Relaxed structures from a DFT study of these cases:
- interstitial O in IrSi (Pnma)
- a neutral Ir vacancy in IrSi (Pnma)
- O trapped at a vacancy of Ir in IrSi (Pnma)
- a neutral Si vacancy in IrSi (Pnma)
- O trapped at a vacancy of Si in IrSi (Pnma)
- O migration by the interstitial mechanism in IrSi (Pnma)

They can include metastable forms, forms that only their symmetry keeps from distorting, and reference structures, such as a clean host or a free molecule. Many lattices were held, and may come from another functional. Learned potentials proposed many of the starting structures, and made any amorphous part.

A supercell (48 Ir, 1 O and 48 Si atoms), relaxed in r2SCAN:
97
Lattice="0 9.7849 6.2728 0 -9.7849 6.2728 11.097 0 6.2728" pbc="T T T"
Ir 0.001 0.79 1.283
Si 1.001 -2.439 3.536
Si 1.002 0.811 3.537
Si 0.995 4.088 3.537
Ir 2.777 -0.815 4.439
Ir 2.734 -4.104 4.451
Ir 2.734 2.477 4.45
Ir 0.011 -0.813 4.983
Ir 5.548 -0.816 4.991
Ir 5.527 2.514 4.983
Si 3.758 -5.724 5.894
Si 3.775 -2.457 5.861
Si 3.774 0.828 5.859
Si 9.317 0.812 5.856
Si 3.758 4.096 5.895
Si 1.755 -7.355 6.694
Si 1.764 -4.068 6.69
Si 1.76 -0.815 6.674
Si 7.268 -0.814 6.689
Si 1.765 2.44 6.691
Si 7.34 2.468 6.653
Si 1.754 5.727 6.692
Ir 5.562 -5.769 7.55
Ir 5.557 -2.611 7.499
Ir 5.557 0.984 7.497
Ir 0.021 -5.702 7.56
Ir 0.012 -2.46 7.561
Ir 0.013 0.831 7.561
Ir 0.021 4.074 7.56
Ir 5.561 4.141 7.551
Ir 0 7.366 7.555
Ir 2.779 -9.017 8.124
Ir 2.774 -5.712 8.135
Ir 2.789 -2.425 8.129
Ir 8.331 -2.44 8.113
Ir 2.789 0.795 8.128
Ir 8.331 0.812 8.112
Ir 2.774 4.086 8.136
Ir 8.347 4.083 8.11
Ir 2.779 7.386 8.124
Si 4.596 -0.813 8.855
Si 4.507 -4.104 9.017
Si 10.104 -4.071 8.994
Si 10.076 -0.814 9.029
Si 10.104 2.443 8.994
Si 4.506 2.476 9.016
Si 4.532 8.97 9.024
Si 4.465 -7.275 9.091
Si 4.466 5.646 9.093
Si 6.565 -2.485 9.744
Si 6.565 0.858 9.74
Si 6.558 -5.695 9.792
Si 1.013 -2.43 9.806
Si 1.014 0.801 9.806
Si 0.995 4.068 9.81
Si 6.558 4.066 9.794
Si 6.559 -8.931 9.852
Si 6.561 7.302 9.851
Ir 8.317 -7.303 10.704
Ir 2.736 -4.099 10.692
Ir 8.302 -4.115 10.659
Ir 2.787 -0.815 10.731
Ir 2.736 2.47 10.692
Ir 8.302 2.485 10.659
Ir 8.317 5.673 10.704
Ir 8.298 8.973 10.652
Ir 8.341 -0.811 10.783
Ir 5.569 -0.81 11.003
Ir 5.504 -4.047 11.247
Ir 5.504 2.415 11.247
Ir 11.085 -7.356 11.272
Ir 11.083 -4.091 11.256
Ir 11.083 2.464 11.257
Ir 5.528 5.645 11.257
Ir 11.084 5.726 11.271
Si 3.746 -2.493 12.142
Si 9.365 -2.518 12.116
Si 3.745 0.864 12.142
Si 9.367 0.891 12.118
Si 9.316 7.346 12.127
Si 9.355 -5.715 12.152
Si 9.355 4.085 12.152
Si 7.314 -4.128 12.869
Si 1.753 -0.815 12.919
Si 7.312 2.499 12.869
Si 7.34 5.69 12.927
O 6.097 -0.816 13.073
Si 7.768 -0.814 13.117
Ir 5.557 -2.727 13.893
Ir 5.556 1.096 13.894
Ir 8.344 -2.651 14.421
Ir 8.344 1.022 14.421
Ir 8.347 4.073 14.382
Si 10.13 -4.099 15.31
Si 10.049 -0.814 15.25
Si 10.13 2.47 15.31
Ir 11.073 -0.814 17.514

A supercell (48 Ir, 1 O and 48 Si atoms), relaxed in r2SCAN:
97
Lattice="0 9.7849 6.2728 0 -9.7849 6.2728 11.097 0 6.2728" pbc="T T T"
Ir 0.03 0.777 1.3
Si 1.063 -2.394 3.517
Si 1.006 0.8 3.515
Si 0.963 4.061 3.555
Ir 2.779 -4.019 4.441
Ir 2.785 -0.668 4.425
Ir 2.733 2.439 4.438
Ir 0.013 -3.989 4.984
Ir 5.534 2.491 4.986
Ir 5.522 -0.423 5.245
Si 3.863 -2.375 5.829
Si 3.744 -5.701 5.882
Si 9.364 0.856 5.928
Si 3.757 4.033 5.92
Si 3.747 0.928 5.975
Si 7.36 2.477 6.648
Si 1.741 5.661 6.624
Si 1.737 -7.313 6.662
Si 1.798 -4.033 6.671
Si 1.786 -0.805 6.66
Si 1.683 2.435 6.705
Si 7.285 -0.776 6.785
Ir 5.57 -5.71 7.534
Ir 5.556 -2.558 7.533
Ir 0.007 4.126 7.546
Ir 0.024 -5.648 7.558
Ir 0.027 -2.42 7.562
Ir 5.577 1.025 7.624
Ir 5.576 4.031 7.559
Ir 0.008 7.349 7.561
Ir 2.785 -8.875 8.115
Ir 2.769 -5.704 8.117
Ir 8.309 -2.482 8.134
Ir 2.81 -2.416 8.124
Ir 2.768 0.849 8.147
Ir 8.355 0.888 8.149
Ir 8.369 4.109 8.11
Ir 2.79 7.205 8.09
Ir 2.764 4.056 8.152
Si 4.425 8.877 8.664
Si 4.594 -0.789 8.943
Si 4.517 -7.304 9.025
Si 4.519 -4.122 9.001
Si 10.112 -4.042 9.018
Si 10.052 -0.829 9.011
Si 10.118 2.455 8.994
Si 4.497 5.632 9.01
Si 4.5 2.49 9.103
Si 6.546 7 9.621
Si 6.602 -5.761 9.713
Si 6.593 -8.893 9.791
Si 1.069 -2.431 9.815
Si 0.987 0.778 9.81
Si 6.567 0.85 9.82
Si 6.617 3.993 9.79
Si 0.976 4.094 9.84
O 5.556 8.312 9.797
Si 6.512 -2.491 9.853
Ir 8.33 -7.323 10.654
Ir 2.745 -4.208 10.673
Ir 8.331 -4.132 10.67
Ir 2.801 -0.751 10.695
Ir 8.291 -0.834 10.693
Ir 2.731 2.447 10.716
Ir 8.328 2.428 10.704
Ir 8.318 5.753 10.697
Ir 8.316 9.144 10.796
Ir 5.529 -4.291 11.185
Ir 5.54 5.528 11.238
Ir 11.079 -7.378 11.261
Ir 0.023 -0.847 11.278
Ir 5.538 -0.752 11.254
Ir 11.075 -0.812 11.254
Ir 11.064 2.376 11.27
Ir 5.532 2.452 11.302
Ir 11.072 5.755 11.251
Si 3.754 -2.497 12.015
Si 9.407 -5.703 12.12
Si 9.33 -2.449 12.124
Si 9.335 4.086 12.119
Si 3.78 0.848 12.165
Si 9.299 0.765 12.16
Si 9.296 7.403 12.151
Si 7.351 -4.166 12.845
Si 7.314 5.706 12.907
Si 7.229 -0.898 12.96
Si 1.821 -0.83 12.972
Si 7.368 2.427 12.969
Ir 5.555 -2.769 13.573
Ir 11.086 0.7 13.844
Ir 5.548 0.893 13.856
Ir 8.337 -2.532 14.373
Ir 8.319 0.701 14.386
Ir 8.363 4.117 14.356
Si 10.108 2.425 15.227
Si 10.117 -4.041 15.301
Si 10.041 -0.864 15.346

A supercell (48 Ir, 1 O and 48 Si atoms), relaxed in r2SCAN:
97
Lattice="0 9.7849 6.2728 0 -9.7849 6.2728 11.097 0 6.2728" pbc="T T T"
Ir 0.011 0.866 1.317
Si 0.998 -2.443 3.547
Si 0.998 0.812 3.546
Si 1.026 4.09 3.56
Ir 2.763 -4.03 4.426
Ir 2.753 -0.815 4.413
Ir 2.763 2.4 4.426
Ir 5.478 -0.816 4.852
Ir 0.002 -4.095 5.002
Ir 5.527 2.375 4.956
Ir 0.002 2.464 5.002
Si 3.748 -5.673 5.873
Si 3.784 -2.431 5.893
O 7.168 -0.813 5.933
Si 3.784 0.8 5.893
Si 9.371 0.84 5.902
Si 3.748 4.042 5.873
Si 7.288 2.481 6.62
Si 1.781 -7.328 6.675
Si 1.778 -4.056 6.68
Si 1.727 -0.815 6.666
Si 1.778 2.426 6.68
Si 1.781 5.697 6.674
Ir 5.547 -5.687 7.545
Ir 5.548 4.056 7.545
Ir 0.036 -5.699 7.567
Ir 5.558 -2.619 7.645
Si 7.275 -0.816 7.56
Ir 5.559 0.988 7.645
Ir 0.036 4.068 7.567
Ir 0.011 7.287 7.59
Ir 2.773 -8.962 8.115
Ir 2.783 -5.694 8.137
Ir 2.784 -2.415 8.118
Ir 2.785 0.785 8.118
Ir 2.784 4.063 8.137
Ir 8.353 4.078 8.121
Ir 2.773 7.33 8.115
Ir 8.357 -2.723 8.209
Ir 8.358 1.092 8.208
Si 4.502 8.969 8.916
Si 4.511 -7.346 8.978
Si 4.586 -0.815 8.974
Si 10.063 -0.815 8.963
Si 4.512 5.715 8.979
Si 4.511 -4.141 9.072
Si 10.152 -4.143 9.069
Si 4.511 2.51 9.072
Si 10.152 2.512 9.068
Si 6.555 -8.922 9.693
Si 6.555 7.291 9.693
Si 6.551 -5.763 9.774
Si 1.008 -2.426 9.791
Si 1.008 0.795 9.792
Si 1.026 4.064 9.832
Si 6.551 4.132 9.774
Si 6.561 -2.544 9.918
Si 6.562 0.913 9.918
Ir 8.328 8.971 10.513
Ir 8.311 -7.397 10.683
Ir 8.318 -4.226 10.707
Ir 2.752 -4.076 10.706
Ir 2.775 -0.816 10.689
Ir 8.321 -0.815 10.651
Ir 2.752 2.445 10.706
Ir 8.318 2.594 10.707
Ir 8.311 5.768 10.683
Ir 5.576 -0.815 11.226
Ir 11.071 -0.815 11.246
Ir 5.527 5.779 11.229
Ir 11.094 -7.375 11.266
Ir 5.523 -4.212 11.274
Ir 5.523 2.58 11.274
Ir 11.094 5.745 11.266
Si 9.31 -2.487 12.077
Si 3.781 -2.443 12.124
Si 3.781 0.812 12.124
Si 9.31 0.856 12.078
Si 9.369 -5.761 12.169
Si 9.368 4.13 12.168
Si 9.371 7.315 12.175
Si 7.316 -4.133 12.906
Si 7.343 -0.816 12.943
Si 7.316 2.502 12.906
Si 7.288 5.673 12.893
Si 1.755 -0.816 12.951
Ir 5.55 -2.474 13.776
Ir 11.091 -2.483 13.819
Ir 5.55 0.843 13.776
Ir 11.092 0.853 13.819
Ir 8.325 -2.535 14.322
Ir 8.325 0.904 14.323
Ir 8.353 4.076 14.393
Si 10.103 -0.815 15.218
Si 10.107 -4.08 15.291
Si 10.107 2.449 15.291
Ir 11.068 -0.817 17.561

A supercell (48 Ir, 1 O and 48 Si atoms), relaxed in r2SCAN:
97
Lattice="0 9.7849 6.2728 0 -9.7849 6.2728 11.097 0 6.2728" pbc="T T T"
Ir 0.009 0.816 1.282
Si 1.024 -2.419 3.501
Si 1.024 0.79 3.501
Si 0.996 4.068 3.567
Ir 2.74 -4.069 4.449
Ir 2.808 -0.815 4.407
Ir 2.74 2.439 4.448
Ir 5.59 -0.815 4.939
Ir 0.014 -0.815 4.974
Ir 5.526 2.543 5.002
Si 9.318 0.842 5.844
Si 3.749 -5.716 5.894
Si 3.801 -2.443 5.855
Si 3.801 0.814 5.855
Si 3.749 4.085 5.895
Si 7.323 2.517 6.627
Si 1.762 -7.338 6.681
Si 1.758 -4.07 6.682
Si 1.797 -0.815 6.665
Si 7.343 -0.815 6.719
Si 1.758 2.44 6.682
Si 1.762 5.707 6.681
Ir 5.561 -2.529 7.518
Ir 5.561 0.9 7.518
Ir 0.021 -5.693 7.561
Ir 5.551 -5.709 7.557
Ir 0.005 -2.414 7.584
Ir 0.005 0.785 7.584
Ir 0.02 4.064 7.561
Ir 5.551 4.079 7.558
Ir 0.009 7.339 7.555
Ir 2.802 -8.95 8.117
Ir 2.767 -5.702 8.147
Ir 8.33 -2.58 8.076
Ir 2.782 -2.466 8.121
Ir 2.782 0.836 8.121
Ir 8.33 0.949 8.076
Ir 2.767 4.072 8.147
Ir 8.355 4.109 8.117
Ir 2.802 7.32 8.117
Si 4.522 -0.815 8.858
Si 4.605 8.97 8.918
Si 4.52 -4.077 9.013
Si 10.123 -4.073 9.004
Si 10.049 -0.815 8.956
Si 4.52 2.447 9.014
Si 10.123 2.443 9.004
Si 4.487 -7.228 9.111
Si 4.487 5.598 9.111
Si 6.567 -5.67 9.783
Si 6.556 -2.466 9.756
Si 1.035 -2.431 9.828
Si 1.035 0.801 9.828
Si 6.556 0.836 9.756
Si 6.567 4.04 9.783
Si 0.996 4.087 9.84
Si 6.565 -8.901 9.875
Si 6.565 7.271 9.875
Ir 8.34 -0.815 10.603
Ir 8.322 -7.231 10.707
Ir 2.757 -4.079 10.706
Ir 8.319 -3.999 10.683
Ir 2.795 -0.815 10.696
Ir 2.757 2.448 10.706
Ir 8.319 2.37 10.683
Ir 8.322 5.601 10.707
Ir 8.341 8.97 10.693
Ir 5.525 -0.815 11.1
Ir 5.53 -4.09 11.23
Ir 5.529 2.46 11.23
Ir 11.093 -7.361 11.263
Ir 11.093 -4.013 11.262
Ir 0.014 -0.815 11.287
Ir 11.093 2.384 11.262
Ir 5.526 5.613 11.275
Ir 11.093 5.73 11.263
Si 9.38 -5.657 12.136
Si 3.78 -2.468 12.145
Si 9.402 -2.423 12.13
Si 3.78 0.838 12.145
Si 9.402 0.794 12.13
Si 9.38 4.028 12.136
Si 9.318 7.313 12.116
Si 7.328 -4.114 12.879
Si 7.329 2.485 12.879
Si 7.322 5.638 12.899
Si 1.786 -0.815 12.963
Si 6.517 -0.814 13.146
O 8.102 -0.815 13.576
Ir 5.567 -2.752 13.855
Ir 5.567 1.123 13.855
Ir 8.355 4.047 14.389
Ir 8.37 -2.677 14.496
Ir 8.37 1.048 14.496
Si 10.146 -4.094 15.312
Si 10.146 2.464 15.312
Si 10.126 -0.815 15.359

A supercell (47 Ir, 1 O and 48 Si atoms), relaxed in r2SCAN:
96
Lattice="0 9.7849 6.2728 0 -9.7849 6.2728 11.097 0 6.2728" pbc="T T T"
Si 1 -2.487 3.55
Si 1 4.117 3.551
Si 1.337 0.815 3.792
Ir 2.767 -4.123 4.444
Ir 2.804 -0.995 4.434
Ir 2.804 2.625 4.434
Ir 5.54 -0.904 4.966
Ir 0.028 -0.807 4.965
Ir 0.028 2.436 4.965
Ir 5.54 2.533 4.966
Si 3.764 0.815 5.779
Si 3.762 -5.756 5.9
Si 3.801 -2.532 5.931
Si 3.801 4.161 5.931
Si 7.29 -0.842 6.605
Si 7.29 2.472 6.605
Si 1.685 -7.395 6.739
Si 1.76 -4.109 6.678
Si 1.795 -0.85 6.68
Si 1.795 2.479 6.681
Si 1.76 5.74 6.678
Si 1.685 9.024 6.738
Ir 5.563 -5.675 7.548
Ir 5.508 0.815 7.536
Ir 0.008 -5.75 7.583
Ir 5.569 -2.45 7.567
Ir 0.018 -2.446 7.552
Ir 0.018 4.077 7.552
Ir 5.569 4.08 7.567
Ir 0.008 7.38 7.583
Ir 8.238 0.815 7.95
Ir 2.785 -5.717 8.134
Ir 2.79 -2.497 8.145
Ir 8.349 -2.38 8.11
Ir 2.749 0.814 8.08
Ir 8.349 4.01 8.11
Ir 2.79 4.127 8.145
Ir 2.785 7.348 8.134
Ir 2.756 -8.971 8.17
O 10.318 0.815 8.402
Si 4.569 -7.313 8.999
Si 4.537 -4.074 9.023
Si 10.097 -4.083 9.006
Si 4.516 -0.811 9.001
Si 10.167 -0.794 9.036
Si 4.516 2.441 9.001
Si 10.167 2.425 9.037
Si 4.537 5.704 9.023
Si 4.569 8.942 8.999
Si 6.556 -5.656 9.763
Si 1.009 -2.416 9.804
Si 6.574 -2.429 9.799
Si 0.984 0.815 9.798
Si 6.524 0.815 9.783
Si 1.009 4.046 9.804
Si 6.574 4.059 9.799
Si 6.556 7.286 9.763
Si 6.558 -8.97 9.862
Ir 8.295 -7.204 10.624
Ir 8.295 8.834 10.624
Ir 8.322 -4.081 10.672
Ir 2.767 -4.032 10.717
Ir 2.749 -0.789 10.7
Ir 8.328 -0.79 10.659
Ir 2.749 2.419 10.7
Ir 8.328 2.42 10.659
Ir 8.322 5.71 10.672
Ir 11.058 -7.358 11.297
Ir 5.547 -4.053 11.256
Ir 11.089 -4.142 11.271
Ir 5.542 -0.823 11.262
Ir 5.542 2.453 11.262
Ir 5.547 5.683 11.256
Ir 11.089 5.773 11.271
Si 9.228 -8.97 11.958
Si 9.338 -2.447 12.122
Si 9.334 0.815 12.144
Si 9.338 4.076 12.122
Si 9.349 -5.715 12.162
Si 3.762 -2.399 12.172
Si 3.781 0.815 12.176
Si 9.349 7.345 12.162
Si 7.337 -4.106 12.929
Si 7.32 -0.819 12.942
Si 7.319 2.449 12.942
Si 7.337 5.735 12.93
Ir 5.563 -2.48 13.821
Ir 5.548 0.815 13.848
Ir 11.087 0.815 13.826
Ir 8.337 -2.481 14.347
Ir 8.337 4.11 14.347
Ir 8.309 0.815 14.403
Si 10.097 -4.072 15.279
Si 10.072 -0.811 15.257
Si 10.073 2.441 15.258
Ir 11.058 -0.797 17.569

A supercell (47 Ir, 1 O and 48 Si atoms), relaxed in r2SCAN:
96
Lattice="0 9.7849 6.2728 0 -9.7849 6.2728 11.097 0 6.2728" pbc="T T T"
O 0.446 0.814 2.453
Si 1 -2.498 3.496
Si 1 4.127 3.496
Si 1.07 0.815 4.076
Ir 2.773 -4.075 4.425
Ir 2.755 -0.932 4.407
Ir 2.755 2.561 4.407
Ir 5.52 -0.828 4.986
Ir 5.52 2.458 4.986
Si 3.744 0.815 5.816
Si 3.808 -5.689 5.887
Si 3.811 -2.484 5.912
Si 3.81 4.113 5.912
Si 9.451 0.815 5.95
Si 1.769 -7.248 6.649
Si 1.746 -4.075 6.638
Si 1.746 5.705 6.638
Si 1.765 -0.872 6.709
Si 7.309 -0.769 6.656
Si 7.308 2.398 6.656
Si 1.765 2.501 6.71
Ir 5.552 0.815 7.54
Ir 0.005 -5.73 7.566
Ir 5.57 -5.708 7.561
Ir 5.568 -2.393 7.587
Ir 5.568 4.023 7.587
Ir 0.005 7.36 7.566
Ir 2.557 -8.971 8.028
Ir 2.801 -5.632 8.125
Ir 2.791 -2.517 8.123
Ir 8.333 -2.364 8.122
Ir 2.754 0.814 8.106
Ir 8.333 3.994 8.122
Ir 2.791 4.147 8.123
Ir 2.801 7.261 8.125
Ir 8.436 0.815 8.152
Si 10.208 -0.677 8.941
Si 10.206 2.308 8.941
Si 4.513 -7.303 9.008
Si 4.583 -4.063 9.023
Si 10.04 -4.051 9.017
Si 4.525 -0.798 9.02
Si 4.525 2.428 9.019
Si 4.583 5.693 9.023
Si 4.514 8.932 9.008
Si 6.497 -8.97 9.791
Si 6.559 -5.722 9.815
Si 1 -2.477 9.781
Si 6.568 -2.426 9.839
Si 1.012 0.815 9.834
Si 6.575 0.815 9.793
Si 1 4.106 9.781
Si 6.567 4.056 9.839
Si 6.559 7.351 9.815
Ir 8.299 -7.431 10.688
Ir 2.773 -4.081 10.698
Ir 8.303 -4.109 10.709
Ir 2.746 -0.913 10.668
Ir 8.328 -0.796 10.686
Ir 8.328 2.425 10.686
Ir 2.746 2.543 10.668
Ir 8.303 5.738 10.709
Ir 8.299 9.061 10.688
Ir 11.079 -7.322 11.288
Ir 5.556 -4.088 11.28
Ir 11.064 -4.109 11.264
Ir 11.084 -1.015 11.315
Ir 5.521 -0.775 11.272
Ir 5.521 2.405 11.272
Ir 11.084 2.645 11.315
Ir 5.556 5.717 11.28
Ir 11.064 5.739 11.264
Si 9.309 -5.764 12.148
Si 3.67 0.815 12.093
Si 9.377 0.815 12.122
Si 9.309 7.394 12.148
Si 3.808 -2.467 12.16
Si 9.276 -2.47 12.161
Si 9.276 4.099 12.162
Si 1.769 -0.908 12.921
Si 7.301 -0.81 12.92
Si 7.301 2.44 12.92
Si 7.328 -4.114 12.993
Si 7.327 5.744 12.993
Ir 5.57 -2.447 13.834
Ir 11.087 0.815 13.821
Ir 11.086 -2.501 13.859
Ir 5.4 0.814 13.867
Ir 11.086 4.13 13.859
Ir 8.319 -2.416 14.404
Ir 8.267 0.815 14.357
Ir 8.319 4.046 14.403
Si 10.04 -4.104 15.29
Si 10.075 -0.807 15.27
Si 10.075 2.437 15.27
Ir 11.079 -0.833 17.56

A supercell (48 Ir, 1 O and 47 Si atoms), relaxed in r2SCAN:
96
Lattice="0 9.7849 6.2728 0 -9.7849 6.2728 11.097 0 6.2728" pbc="T T T"
O 0.102 4.078 3.118
Si 1.027 -2.363 3.497
Si 1.008 0.886 3.543
Ir 2.766 -4.038 4.402
Ir 2.772 -0.78 4.405
Ir 2.744 2.304 4.51
Ir 5.545 -0.802 4.994
Ir 5.537 2.496 4.976
Si 3.792 -5.708 5.829
Si 3.695 4.076 5.842
Si 3.804 -2.446 5.851
Si 3.817 0.787 5.906
Si 9.329 0.792 5.899
Si 1.75 -7.338 6.587
Si 1.75 -4.078 6.588
Si 7.318 2.462 6.617
Si 1.784 -0.891 6.678
Si 7.298 -0.789 6.712
Si 1.774 2.43 6.743
Si 1.774 5.722 6.74
Ir 0.039 -5.708 7.253
Ir 5.544 4.076 7.531
Ir 5.597 -5.709 7.565
Ir -0.001 -2.594 7.615
Ir 5.554 -2.545 7.56
Ir 0.006 0.655 7.594
Ir 5.565 0.857 7.569
Ir 11.096 0.965 7.615
Ir 0.031 4.077 7.588
Ir 0.006 7.493 7.594
Ir 2.807 -5.708 7.999
Ir 8.37 4.076 8.044
Ir 2.786 -8.838 8.118
Ir 2.787 -2.576 8.118
Ir 8.32 -2.443 8.1
Ir 2.791 0.747 8.113
Ir 8.332 0.9 8.124
Ir 2.77 4.078 8.15
Ir 2.791 7.402 8.112
Si 10.125 -4.012 8.965
Si 4.563 -0.848 8.978
Si 10.057 -0.725 9.023
Si 4.529 2.462 9.002
Si 4.53 5.691 9.003
Si 4.562 9.001 8.976
Si 4.497 -7.288 9.055
Si 4.498 -4.128 9.054
Si 10.15 2.62 9.126
Si 6.574 4.076 9.743
Si 6.535 -8.951 9.802
Si 6.621 -5.708 9.802
Si 1.009 -2.518 9.816
Si 6.535 -2.466 9.802
Si 1.027 0.73 9.771
Si 6.554 0.831 9.821
Si 6.553 7.323 9.821
Si 0.966 4.077 9.855
Ir 8.324 -7.431 10.651
Ir 8.323 -3.986 10.652
Ir 2.772 -0.852 10.68
Ir 8.302 -0.809 10.7
Ir 2.766 2.406 10.674
Ir 8.32 2.496 10.702
Ir 8.32 5.657 10.702
Ir 8.302 8.962 10.701
Ir 2.745 -3.937 10.781
Ir 11.088 -7.484 11.199
Ir 5.537 -4.129 11.249
Ir 11.088 -3.933 11.2
Ir 5.545 2.491 11.244
Ir 5.545 5.661 11.244
Ir 5.545 -0.829 11.267
Ir 11.085 -0.79 11.271
Ir 11.037 2.317 11.452
Ir 11.037 5.835 11.45
Si 9.323 -5.708 11.975
Si 3.804 0.815 12.125
Si 3.817 -2.42 12.178
Si 9.329 -2.424 12.172
Si 9.305 0.801 12.164
Si 9.405 4.076 12.174
Si 9.305 7.351 12.164
Si 7.317 -4.094 12.89
Si 7.326 2.466 12.945
Si 7.326 5.687 12.945
Si 7.298 -0.843 12.985
Si 1.784 -0.741 12.953
Ir 5.565 -2.49 13.841
Ir 5.553 0.914 13.833
Ir 8.331 -2.531 14.397
Ir 8.32 0.81 14.373
Ir 8.382 4.077 14.399
Si 10.126 2.379 15.236
Si 10.056 -0.907 15.298
Si 10.149 -4.251 15.398
Ir 11.085 -0.842 17.546

A supercell (48 Ir, 1 O and 47 Si atoms), relaxed in r2SCAN:
96
Lattice="0 9.7849 6.2728 0 -9.7849 6.2728 11.097 0 6.2728" pbc="T T T"
Ir 0.003 0.847 1.291
Si 1.033 -2.39 3.524
Si 0.996 0.865 3.56
O 0.228 4.371 3.813
Ir 2.759 -4.117 4.421
Ir 2.762 -0.775 4.433
Ir 2.751 2.332 4.468
Ir 5.529 -0.839 4.988
Ir 5.54 2.474 4.985
Ir 0.002 5.96 5.198
Si 3.698 4.091 5.831
Si 3.793 -5.739 5.865
Si 3.746 -2.469 5.856
Si 3.809 0.801 5.888
Si 9.3 0.755 5.889
Si 1.742 -7.389 6.59
Si 1.726 -4.172 6.629
Si 1.753 2.47 6.638
Si 1.765 -0.88 6.727
Si 7.264 -0.827 6.676
Si 7.311 2.443 6.662
Si 1.779 5.743 6.796
Ir 0.009 0.876 7.48
Ir 5.538 4.094 7.535
Ir 5.589 -5.705 7.573
Ir 5.529 -2.546 7.561
Ir 5.558 0.835 7.569
Ir 0.01 4.002 7.566
Ir 0.016 7.539 7.591
Ir 2.798 -5.792 8.046
Ir 2.796 -8.88 8.129
Ir 2.765 -2.616 8.117
Ir 8.316 -2.422 8.115
Ir 2.788 0.832 8.083
Ir 8.312 0.804 8.146
Ir 2.76 4.025 8.142
Ir 8.343 4.088 8.085
Ir 2.791 7.459 8.141
Si 10.142 -4.029 8.944
Si 4.53 -7.318 9.05
Si 4.543 -0.847 8.97
Si 10.019 2.43 8.983
Si 4.55 2.466 9.007
Si 4.493 5.701 8.993
Si 4.559 9.001 9
Si 4.48 -4.14 9.061
Si 10.065 -0.762 9.085
Si 1.018 0.75 9.694
Si 6.555 -8.976 9.813
Si 6.606 -5.71 9.821
Si 1.018 -2.456 9.799
Si 6.531 -2.479 9.799
Si 6.548 0.819 9.848
Si 6.55 4.119 9.758
Si 6.556 7.32 9.795
Si 0.957 4.034 9.855
Ir 8.312 -7.43 10.687
Ir 8.332 -4.009 10.662
Ir 8.313 -0.856 10.73
Ir 2.78 -0.802 10.658
Ir 2.763 2.385 10.681
Ir 8.293 2.564 10.688
Ir 8.354 5.731 10.715
Ir 8.307 8.924 10.66
Ir 2.759 -3.892 10.811
Ir 11.071 -7.548 11.186
Ir 11.091 -3.991 11.206
Ir 11.044 2.515 11.235
Ir 5.539 5.703 11.244
Ir 5.541 -4.121 11.253
Ir 5.554 -0.852 11.271
Ir 11.089 -0.855 11.321
Ir 5.545 2.508 11.252
Si 9.327 -5.72 12.025
Si 3.838 0.818 12.135
Si 9.318 0.862 12.082
Si 9.351 -2.462 12.189
Si 3.813 -2.388 12.187
Si 9.341 4.122 12.202
Si 9.315 7.392 12.193
Si 7.315 -4.096 12.893
Si 1.787 -0.741 12.915
Si 7.331 2.476 12.946
Si 7.311 5.717 12.949
Si 7.331 -0.851 12.982
Ir 11.088 -5.871 13.611
Ir 5.558 -2.471 13.844
Ir 5.574 0.882 13.837
Ir 11.086 -2.735 13.923
Ir 8.333 -2.535 14.384
Ir 8.334 0.824 14.357
Ir 8.358 4.105 14.416
Si 10.098 -0.879 15.175
Si 10.06 2.409 15.27
Si 10.202 -4.412 15.426
Ir 11.093 -0.806 17.488
